Relaxed structures: Pd2In with Au on 6 of 16 Pd sites

The cell and atoms relaxed within their starting symmetry. The learned potential PET-MAD chose the sites of any additives.

The crystal (Au6In8Pd10), relaxed in r2SCAN:
{"group": "Cc", "cell": {"a": 8.569, "b": 11.393, "c": 9.513, "beta": 116.7}, "sites": [["Au", "4a", 0.1313, 0.1681, 0.262], ["Au", "4a", 0.1322, 0.3325, 0.7659], ["Au", "4a", 0.284, 0.4392, 0.5729], ["In", "4a", 0.2986, 0.2952, 0.0982], ["In", "4a", 0.302, 0.1928, 0.6022], ["In", "4a", 0.4442, 0.027, 0.3992], ["In", "4a", 0.4586, 0.4721, 0.9066], ["Pd", "4a", 0.1095, 0.084, 0.7291], ["Pd", "4a", 0.1195, 0.4178, 0.2281], ["Pd", "4a", 0.2912, 0.0567, 0.0782], ["Pd", "4a", 0.4617, 0.2867, 0.4278], ["Pd", "4a", 0.4671, 0.2148, 0.9298]]}
